Relaxed structures: P63/mmc Ti(0001) on Fd-3m C(110)

5 cells of Ti(0001) on 4 of C(110), with [1-100] along [1-10]; the film is strained by −0.8% and −2.8% in the plane and +1.1% along its normal. The learned potential PET-MAD placed the film on the substrate, for up to three pairs of terminations. DFT then relaxed up to 6 Å on each side of the interface, with the rest of the substrate held and the rest of the film rigid, and the same atoms of each slab alone.

The interface (C88H8Ti25), relaxed in r2SCAN+rVV10:
121
Lattice="-5.0329 0 0 -2.5165 -7.1176 0 0 0 38.4" pbc="T T F"
H -5.034 -5.921 6.942
H -2.518 -5.921 6.942
H -6.292 -3.867 6.943
H -3.775 -3.867 6.943
H -5.034 -2.362 6.942
H -2.518 -2.362 6.942
H -3.775 -0.309 6.943
H -1.259 -0.309 6.943
C -5.033 -5.32 7.854
C -2.517 -5.32 7.854
C -6.291 -4.468 7.854
C -3.775 -4.468 7.854
C -5.033 -1.761 7.854
C -2.517 -1.761 7.854
C -3.775 -0.909 7.854
C -1.258 -0.909 7.854
C -6.292 -7.115 9.082
C -3.775 -7.115 9.082
C -5.033 -6.232 9.083
C -2.517 -6.232 9.083
C -3.775 -3.556 9.082
C -1.259 -3.556 9.082
C -5.033 -2.673 9.083
C -2.517 -2.673 9.083
C -5.033 -5.339 10.338
C -2.516 -5.339 10.338
C -6.292 -4.449 10.338
C -3.775 -4.449 10.338
C -5.033 -1.78 10.338
C -2.516 -1.78 10.338
C -3.775 -0.89 10.338
C -1.259 -0.89 10.338
C -5.033 -6.228 11.593
C -2.517 -6.228 11.593
C -3.775 -3.559 11.593
C -1.258 -3.559 11.593
C -5.033 -2.669 11.593
C -2.517 -2.669 11.593
C -3.775 0 11.593
C -1.258 0 11.593
C -5.033 -5.338 12.851
C -2.517 -5.338 12.851
C -6.291 -4.449 12.851
C -3.775 -4.449 12.851
C -5.033 -1.779 12.851
C -2.517 -1.779 12.851
C -3.775 -0.89 12.851
C -1.258 -0.89 12.851
C -5.033 -6.228 14.109
C -2.517 -6.228 14.109
C -3.775 -3.559 14.109
C -1.258 -3.559 14.109
C -5.033 -2.669 14.109
C -2.517 -2.669 14.109
C -3.775 0 14.109
C -1.258 0 14.109
C -5.033 -5.338 15.367
C -2.517 -5.338 15.367
C -6.291 -4.449 15.367
C -3.775 -4.449 15.367
C -5.033 -1.779 15.367
C -2.517 -1.779 15.367
C -3.775 -0.89 15.367
C -1.258 -0.89 15.367
C -5.033 -6.228 16.626
C -2.517 -6.228 16.626
C -3.775 -3.559 16.626
C -1.258 -3.559 16.626
C -5.033 -2.669 16.626
C -2.517 -2.669 16.626
C -3.775 0 16.626
C -1.258 0 16.626
C -5.033 -5.342 17.894
C -2.511 -5.343 17.89
C -6.288 -4.451 17.863
C -3.772 -4.456 17.89
C -5.033 -1.773 17.884
C -2.52 -1.773 17.884
C -3.776 -0.887 17.893
C -1.26 -0.882 17.879
C -3.774 -3.552 19.148
C -1.257 -3.543 19.095
C -5.037 -2.68 19.136
C -2.509 -2.68 19.134
C -3.773 -7.103 19.16
C -5.036 -6.242 19.176
C -2.511 -6.241 19.173
C -3.773 -0.006 19.174
C -6.289 -4.455 20.25
C -1.255 -0.905 20.335
C -5.051 -5.289 20.412
C -2.492 -5.298 20.409
C -3.762 -4.424 20.41
C -5.056 -1.782 20.371
C -2.497 -1.784 20.367
C -3.769 -0.96 20.43
Ti -3.815 -2.53 22.037
Ti -6.36 -6.699 22.161
Ti -6.339 -4.001 22.162
Ti -3.817 -5.441 22.258
Ti -1.337 -1.258 22.308
Ti -4.739 -3.937 24.434
Ti -4.649 -1.13 24.428
Ti -4.752 -6.823 24.487
Ti -2.199 -5.424 24.549
Ti -2.278 -2.616 24.522
Ti -6.363 -6.85 26.841
Ti -3.846 -5.426 26.841
Ti -6.363 -4.003 26.841
Ti -3.846 -2.579 26.841
Ti -1.33 -1.156 26.841
Ti -4.737 -6.851 29.227
Ti -2.22 -5.427 29.227
Ti -4.737 -4.004 29.227
Ti -2.22 -2.58 29.227
Ti -4.737 -1.157 29.227
Ti -6.386 -6.856 31.42
Ti -3.87 -5.433 31.42
Ti -6.386 -4.01 31.42
Ti -3.87 -2.586 31.42
Ti -1.353 -1.162 31.42

The strained slab of P63/mmc Ti(0001) alone (Ti25), relaxed in r2SCAN+rVV10:
25
Lattice="-5.0329 0 0 -2.5165 -7.1176 0 0 0 22.4" pbc="T T F"
Ti -6.385 -6.915 6.618
Ti -3.869 -5.492 6.618
Ti -6.385 -4.068 6.618
Ti -3.869 -2.645 6.618
Ti -1.352 -1.221 6.618
Ti -4.733 -6.906 8.804
Ti -2.217 -5.483 8.804
Ti -4.733 -4.059 8.804
Ti -2.217 -2.636 8.804
Ti -4.733 -1.212 8.804
Ti -6.356 -6.915 11.195
Ti -3.84 -5.492 11.195
Ti -6.356 -4.068 11.195
Ti -3.84 -2.645 11.195
Ti -1.323 -1.221 11.195
Ti -4.73 -6.917 13.581
Ti -2.214 -5.493 13.581
Ti -4.73 -4.07 13.581
Ti -2.214 -2.646 13.581
Ti -4.73 -1.222 13.581
Ti -6.38 -6.922 15.774
Ti -3.863 -5.499 15.774
Ti -6.38 -4.075 15.774
Ti -3.863 -2.652 15.774
Ti -1.347 -1.228 15.774
